Relaxed structures: amorphous Si77B23 oxynitride with 55% N

A learned potential made each cell by melting and quenching, and DFT then relaxed it at 0 K.

A cell of the glass, with its volume free (B10N34O28Si32), relaxed in r2SCAN+rVV10:
104
Lattice="10.6408 0 0 0 10.6408 0 0 0 10.6408" pbc="T T T"
Si 8.505 7.475 0.167
B 9.108 4.795 0.39
N 9.929 3.588 0.571
O 2.801 8.209 0.58
Si 0.446 8.762 0.6
O 9.486 8.666 0.673
N 6.499 10.495 0.685
O 3.554 5.475 0.781
Si 3.966 7.073 0.844
O 0.743 1.534 0.925
B 3.013 4.173 0.962
N 8.042 4.674 1.4
N 7.578 7.17 1.545
O 7.983 1.991 1.737
Si 1.431 0.645 2.04
O 3.052 0.833 2.045
Si 6.859 0.824 2.047
Si 8.894 3.31 1.973
B 7.393 5.771 1.969
N 0.956 9.648 2.038
N 3.381 3.514 2.307
O 4.566 7.206 2.351
Si 3.905 1.889 2.963
B 7.451 7.335 2.975
N 5.541 1.36 3.092
O 7.649 0.162 3.321
B 3.402 4.628 3.287
N 6.848 6.008 3.301
O 0.856 1.363 3.403
O 10.048 8.069 3.36
O 9.528 3.693 3.473
O 2.299 5.388 3.525
Si 0.794 8.903 3.523
Si 5.268 6.438 3.644
O 1.911 7.781 3.728
O 4.527 5.018 3.971
N 7.804 8.167 4.106
Si 6.61 0.803 4.413
B 9.177 8.153 4.388
N 3.257 1.658 4.628
Si 1.615 2.037 4.64
O 1.203 3.562 4.697
Si 1.785 6.448 4.657
Si 10.37 4.229 4.806
O 0.788 9.893 4.798
N 5.304 7.614 4.904
N 0.223 5.866 5.204
N 7.107 2.184 5.347
O 6.281 10.139 5.328
O 9.352 0.801 5.417
Si 6.708 8.552 5.362
O 9.691 8.199 5.679
Si 0.03 0.024 6
Si 3.794 0.738 6.05
N 2.646 7.005 6.046
Si 4.072 7.995 5.995
O 1.001 1.513 6.12
Si 8.646 2.109 6.081
N 3.639 9.649 6.106
N 9.59 3.553 6.198
B 6.077 2.49 6.333
O 5.109 1.557 6.438
Si 10.166 6.868 6.477
N 7.357 8.309 6.938
O 6.01 3.557 7.197
N 8.882 6.007 7.198
O 4.759 7.625 7.437
B 2.953 9.844 7.398
N 0.14 10.091 7.478
N 2.889 0.654 7.561
O 8.309 1.695 7.626
Si 9.478 4.46 7.7
Si 2.199 7.195 7.723
Si 1.654 1.778 7.772
O 2.362 3.261 7.75
Si 7.562 6.852 7.904
N 0.497 7.123 7.875
B 6.737 4.411 7.99
N 6.257 5.746 8.282
N 2.686 8.757 8.308
Si 7.724 9.258 8.373
N 8.05 3.93 8.496
B 7.917 2.511 8.645
N 3.074 5.917 8.633
N 0.341 4.7 8.734
Si 4.784 6.625 8.702
Si 2.106 4.444 8.871
N 6.309 10.08 8.877
Si 10.518 0.019 8.99
N 0.472 1.75 9.015
N 7.907 7.827 9.269
N 8.804 10.388 9.268
Si 0.045 6.329 9.398
O 7.293 2.008 9.741
Si 7.341 0.393 9.906
Si 2.61 9.285 9.933
N 1.006 9.869 10.092
N 5.026 7.626 10.178
Si 5.396 9.476 10.193
O 3.934 10.204 10.219
N 9.276 6.007 10.319
Si 0.635 2.747 10.509
N 2.158 3.713 10.487
O 0.79 7.234 10.546

A cell of the glass, with its volume free (B9N33O26Si31), relaxed in r2SCAN+rVV10:
99
Lattice="10.5298 0 0 0 10.5298 0 0 0 10.5298" pbc="T T T"
Si 6.877 8.379 0.247
B 8.917 6.537 0.336
O 9.639 0.666 0.418
Si 3.024 1.422 0.391
N 1.766 6.263 0.836
O 6.295 3.35 1.044
O 8.952 3.307 1.025
Si 9.686 4.708 1.385
Si 9.069 1.715 1.515
O 1.912 0.984 1.568
N 3.838 4.533 1.656
N 8.743 6.143 1.708
N 4.114 1.862 1.816
N 7.117 8.401 1.901
O 7.579 1.231 2.012
Si 5.043 3.204 2.139
Si 2.241 5.254 2.206
N 0.618 4.431 2.261
Si 2.827 1.522 2.827
N 10.068 1.852 2.829
Si 8.435 7.551 2.757
N 9.758 8.371 3.192
Si 0.545 3.113 3.348
Si 6.233 8.559 3.337
Si 6.817 1.266 3.459
O 2.132 2.809 3.53
N 2.58 6.022 3.629
O 4.396 8.396 3.563
N 5.768 2.687 3.699
N 5.914 10.276 3.679
N 3.007 0.374 4.051
N 7.28 7.408 4.114
Si 2.905 7.537 4.166
N 1.748 8.779 4.375
Si 4.376 9.978 4.352
B 1.746 10.236 4.401
Si 9.757 1.418 4.462
O 6.466 5.022 4.471
Si 10.509 8.953 4.503
N 0.385 0.145 4.682
N 8.064 1.103 4.664
O 9.173 5.456 4.831
N 10.357 3.007 4.941
Si 7.622 6.006 5.023
Si 5.56 3.807 5.051
O 3.993 4.255 5.135
B 7.34 0.271 5.621
Si 2.871 5.385 5.613
Si 10.249 4.504 5.705
O 1.221 5.144 5.703
N 3.37 7.041 5.724
O 7.67 9.498 5.781
N 4.379 9.541 5.997
N 9.914 8.654 6.14
N 6.19 0.768 6.381
O 7.498 6.001 6.641
B 8.569 8.898 6.59
N 6.183 3.564 6.679
Si 3.517 8.28 6.844
B 5.156 10.396 6.838
O 8.336 1.998 7.219
N 9.722 4.417 7.35
O 3.167 5.142 7.336
Si 6.705 2.06 7.379
Si 6.89 4.852 7.632
Si 0.291 8.558 7.577
N 2.033 8.728 7.63
O 8.125 8.671 7.895
O 4.476 7.865 8.073
O 4.806 10.356 8.139
Si 9.145 3.01 8.225
N 9.987 7.191 8.274
B 2.645 5.495 8.482
Si 10.247 5.556 8.465
O 6.029 5.877 8.505
B 8.764 7.812 8.755
N 7.707 3.958 8.925
N 0.14 9.673 8.919
N 10.368 2.234 8.956
N 1.329 5.465 8.986
N 6.337 1.753 9.081
Si 4.97 6.817 9.144
Si 1.846 9.446 9.216
Si 5.528 0.322 9.5
Si 0.04 0.751 9.591
O 5.019 3.935 9.588
N 3.525 5.972 9.689
O 1.882 0.509 9.768
Si 6.455 3.245 9.934
N 8.262 7.547 10.089
O 6.608 9.813 10.097
O 2.78 2.949 10.227
O 2.53 8.315 10.23
N 9.948 5.539 10.304
B 0.907 5.768 10.328
O 4.214 0.412 10.403
Si 3.743 4.262 10.491
B 2.651 6.975 10.471
O 5.524 7.498 10.488

A cell of the glass, with its volume free (B10N34O28Si32), relaxed in r2SCAN+rVV10:
104
Lattice="10.8113 0 0 0 10.8113 0 0 0 10.8113" pbc="T T T"
O 9.577 2.75 0.143
N 6.41 10.435 0.193
Si 7.326 8.959 0.303
N 5.263 1.73 0.354
Si 3.773 5.86 0.622
B 6.414 0.988 0.744
O 3.485 10.638 0.673
O 2.314 6.585 0.78
Si 10.411 4.002 0.862
N 9.617 10.666 1.009
O 1.091 3.457 1.138
Si 0.412 10.002 1.053
N 5.113 6.854 1.198
Si 4.481 2.845 1.321
N 3.6 4.331 1.282
O 0.603 8.5 1.6
N 7.363 1.455 1.736
O 1.275 0.231 1.899
N 7.138 8.281 1.903
Si 2.862 0.491 2.031
B 6.258 7.057 2.058
Si 1.642 7.352 2.054
Si 8.813 0.68 2.215
N 3.196 2.128 2.185
Si 2.274 3.561 2.221
N 9.875 4.536 2.387
O 5.648 3.383 2.51
O 2.991 8.027 2.695
O 9.647 1.843 2.998
Si 6.79 2.23 3.106
N 0.862 6.282 3.1
B 10.199 5.777 3.198
N 6.639 6.21 3.179
O 8.207 10.431 3.307
Si 7.15 9.189 3.395
Si 6.359 4.596 3.536
N 3.407 10.642 3.47
Si 9.394 3.387 3.577
N 7.699 3.514 3.718
Si 3.795 8.972 3.694
N 5.485 9.474 3.791
N 1.799 4.046 3.852
B 1.628 5.51 4.058
N 9.349 6.195 4.196
Si 4.854 0.187 4.346
N 6.118 1.374 4.424
Si 7.842 6.737 4.515
N 7.742 8.421 4.796
O 5.506 4.414 4.909
N 10.206 3.367 5.137
O 2.106 1.709 5.231
Si 1.164 3.138 5.215
O 2.194 6.04 5.196
O 3.345 8.462 5.171
N 4.138 0.298 5.947
O 6.937 6.324 5.851
Si 2.485 7.422 6.048
Si 6.842 1.375 6.052
B 2.903 1.074 6.183
Si 6.331 4.9 6.252
Si 7.861 9.171 6.32
N 8.468 1.626 6.4
O 7.72 4.091 6.42
Si 9.086 3.248 6.535
N 9.514 9.798 6.527
N 6.67 10.487 6.588
N 1.014 8.023 6.692
N 1.374 3.578 6.859
O 0.164 1.222 6.981
O 5.869 2.277 7.035
B 10.521 8.778 6.99
Si 9.528 0.539 7.21
O 3.576 6.927 7.199
Si 5.118 10.612 7.232
N 5.216 4.644 7.541
N 2.671 1.266 7.6
B 1.42 4.769 7.649
B 0.315 7.099 7.632
O 7.519 8.237 7.61
Si 1.258 2.141 7.773
B 5.141 3.22 7.79
N 0.315 5.702 7.862
N 10.107 7.99 8.097
Si 3.934 5.684 8.21
N 9.482 3.537 8.253
B 3.808 1.435 8.448
O 2.535 4.915 8.415
O 4.262 2.709 8.714
N 4.624 0.256 8.757
Si 8.555 7.781 8.8
Si 9.842 5.132 8.887
N 9.325 0.746 8.969
O 8.562 6.141 8.954
O 0.766 2.305 9.305
Si 9.914 2.32 9.42
N 4.337 6.146 9.787
O 4.444 8.897 10.048
O 6.716 7.747 10.112
N 8.708 8.931 10.085
Si 9.672 10.318 10.107
O 0.49 9.995 10.216
O 10.388 5.067 10.436
Si 5.147 7.5 10.385
Si 4.755 10.504 10.443

A cell of the glass, with its volume free (B9N33O26Si31), relaxed in r2SCAN+rVV10:
99
Lattice="10.5343 0 0 0 10.5343 0 0 0 10.5343" pbc="T T T"
N 0.761 8.522 0.09
O 0.788 3.671 0.228
N 2.073 6.22 0.29
N 0.949 0.948 0.429
Si 5.283 1.294 0.482
O 9.009 2.491 0.588
N 6.61 2.576 0.624
O 9.867 6.234 0.591
N 3.511 1.019 0.861
Si 0.135 2.372 0.899
Si 0.746 7.019 0.99
Si 0.678 9.917 1.065
N 6.111 10.529 1.126
B 8.745 6.203 1.392
Si 7.675 3.372 1.674
O 9.782 9.808 1.788
N 8.182 4.96 1.858
N 8.295 7.395 2.07
O 1.853 9.68 2.123
Si 3.017 0.228 2.325
O 0.088 2.543 2.496
Si 9.539 8.451 2.636
Si 5.815 9.959 2.632
N 0.415 7.417 2.709
N 4.197 9.918 3.111
O 4.824 2.226 3.281
O 2.404 1.308 3.377
N 7.546 3.218 3.398
O 9.349 0.893 3.629
Si 8.335 4.868 3.636
N 3.864 6.923 3.613
Si 7.43 7.649 3.561
N 6.042 8.564 3.619
B 10.23 1.903 3.655
O 6.826 0.577 3.86
N 1.883 5.242 3.901
Si 6.31 2.224 3.986
Si 4.264 8.427 4.013
N 8.643 8.879 4.028
Si 0.523 6.318 4.07
N 9.947 4.981 4.189
Si 3.527 1.947 4.346
N 7.395 6.161 4.409
Si 8.354 10.481 4.444
Si 3.502 5.647 4.55
Si 1.141 3.902 4.612
N 0.246 2.431 4.827
O 2.78 3.253 4.912
N 5.021 4.912 5.094
N 3.273 8.785 5.525
N 4.049 0.806 5.566
N 5.864 2.518 5.584
Si 6.269 5.981 5.71
N 0.545 7.144 5.716
B 5.716 3.926 5.885
B 3.162 10.178 5.929
O 8.465 0.26 6.031
B 5.232 1.315 6.161
N 2.983 5.961 6.231
Si 2.201 7.521 6.317
Si 10.352 2.699 6.427
O 0.97 4.052 6.404
O 2.043 0.025 6.611
O 8.501 7.805 6.631
N 8.664 2.767 6.737
N 6.66 4.653 6.737
N 6.1 7.404 6.74
Si 9.816 6.882 6.909
N 6.103 0.755 7.122
Si 7.793 1.283 7.132
Si 2.445 4.623 7.163
O 9.22 5.375 7.236
B 7.307 8.134 7.173
O 3.502 3.373 7.546
Si 8.106 4.217 7.47
O 0.421 1.841 7.614
B 5.92 10.025 7.729
Si 4.893 7.748 7.925
O 2.196 7.853 7.95
O 4.717 9.39 7.883
Si 1.419 0.623 7.958
N 7.121 9.271 8.085
O 10.255 7.393 8.383
O 0.45 9.997 8.46
N 1.906 5.234 8.615
N 8.052 0.965 8.863
Si 3.669 2.575 8.981
O 7.908 3.713 9.027
B 8.027 10.004 8.964
N 2.536 1.283 9.063
N 4.331 6.826 9.108
Si 2.665 6.731 9.151
Si 10.365 8.742 9.234
O 5.053 1.822 9.419
O 8.902 9.291 9.702
Si 7.805 2.326 9.886
O 3.314 3.639 10.184
Si 1.986 4.608 10.202
B 2.389 1.08 10.481

A cell of the glass, with its volume free (B10N34O28Si32), relaxed in r2SCAN+rVV10:
104
Lattice="11.1672 0 0 0 11.1672 0 0 0 11.1672" pbc="T T T"
Si 0.694 7.069 0.109
O 10.734 1.643 0.325
N 10.393 6.207 0.274
O 3.145 2.653 0.573
O 0.342 8.554 0.832
O 8.099 7.54 0.866
N 8.107 2.307 1.037
N 5.634 4.935 1.207
O 1.883 6.791 1.217
O 5.068 8.454 1.222
Si 2.84 10.975 1.287
Si 9.654 2.049 1.534
Si 9.217 6.555 1.492
O 1.606 0.838 1.609
Si 1.54 8.255 1.944
N 2.774 9.417 1.923
Si 2.634 2.087 2.037
O 10.329 3.445 2.139
N 3.91 0.875 2.248
B 5.309 5.015 2.482
Si 4.267 8.709 2.583
O 10.046 0.902 2.686
N 9.151 5.86 2.916
N 2.091 3.18 3.143
Si 9.793 4.394 3.325
Si 4.879 0.374 3.499
N 3.79 7.391 3.526
O 6.441 0.926 3.605
N 1.081 8.004 3.566
N 5.001 9.799 3.605
B 10.844 0.736 3.774
B 1.234 3.911 3.753
N 4.925 5.076 3.758
O 0.506 10.786 3.932
B 4.081 6.064 4.18
O 8.871 3.427 4.297
N 0.183 4.653 4.315
B 7.17 0.364 4.614
Si 2.463 7.578 4.56
Si 0.713 9.331 4.584
O 10.817 1.668 4.823
O 4.321 0.399 5.089
N 8.413 0.779 5.228
Si 9.322 2.194 5.265
N 3.014 6.113 5.328
O 10.474 8.93 5.311
Si 5.077 10.083 5.309
N 6.699 10.434 5.513
Si 10.929 5.515 5.705
N 2.072 8.909 5.655
N 9.351 5.711 6.016
O 4.548 9.146 6.507
Si 7.857 10.978 6.585
Si 8.6 4.549 6.832
Si 10.394 9.44 6.82
N 9.084 2.92 6.879
N 0.813 6.074 6.887
O 0.281 10.7 6.921
Si 2.553 5.905 6.954
N 1.976 1.689 7.143
Si 3.053 8.888 7.097
N 8.851 9.867 7.372
Si 1.632 0.172 7.483
O 7.399 0.906 7.682
O 7.311 4.766 7.748
N 2.852 4.438 7.873
N 2.984 7.349 7.896
N 10.612 8.315 8.072
Si 8.442 2.021 8.254
Si 2.158 2.845 8.262
Si 0.156 6.815 8.332
N 2.613 10.171 8.258
O 10.16 5.773 8.785
Si 9.223 9.016 8.835
B 6.807 4.047 8.877
N 9.741 1.274 9.118
Si 3.953 4.346 9.185
O 3.569 2.626 9.301
B 2.58 7.606 9.295
O 0.975 2.803 9.384
N 7.486 2.907 9.356
N 5.58 4.5 9.441
O 8.171 7.962 9.389
N 1.281 7.023 9.661
B 3.094 10.062 9.702
B 9.112 0.182 9.895
Si 10.729 2.331 10.049
O 9.668 10.091 9.965
N 3.334 8.647 10.082
O 9.961 3.729 10.245
Si 9.656 5.263 10.228
N 5.86 9.731 10.152
B 6.796 10.577 10.322
N 7.763 0.366 10.369
O 3.577 5.339 10.432
O 8.068 5.571 10.403
N 5.794 7.016 10.415
Si 7.464 7.105 10.56
N 3.253 0.029 10.688
Si 3.95 1.676 10.706
Si 4.957 8.475 10.762
O 5.545 1.755 10.882
Si 7.206 1.99 10.885
Si 5.207 5.456 10.898
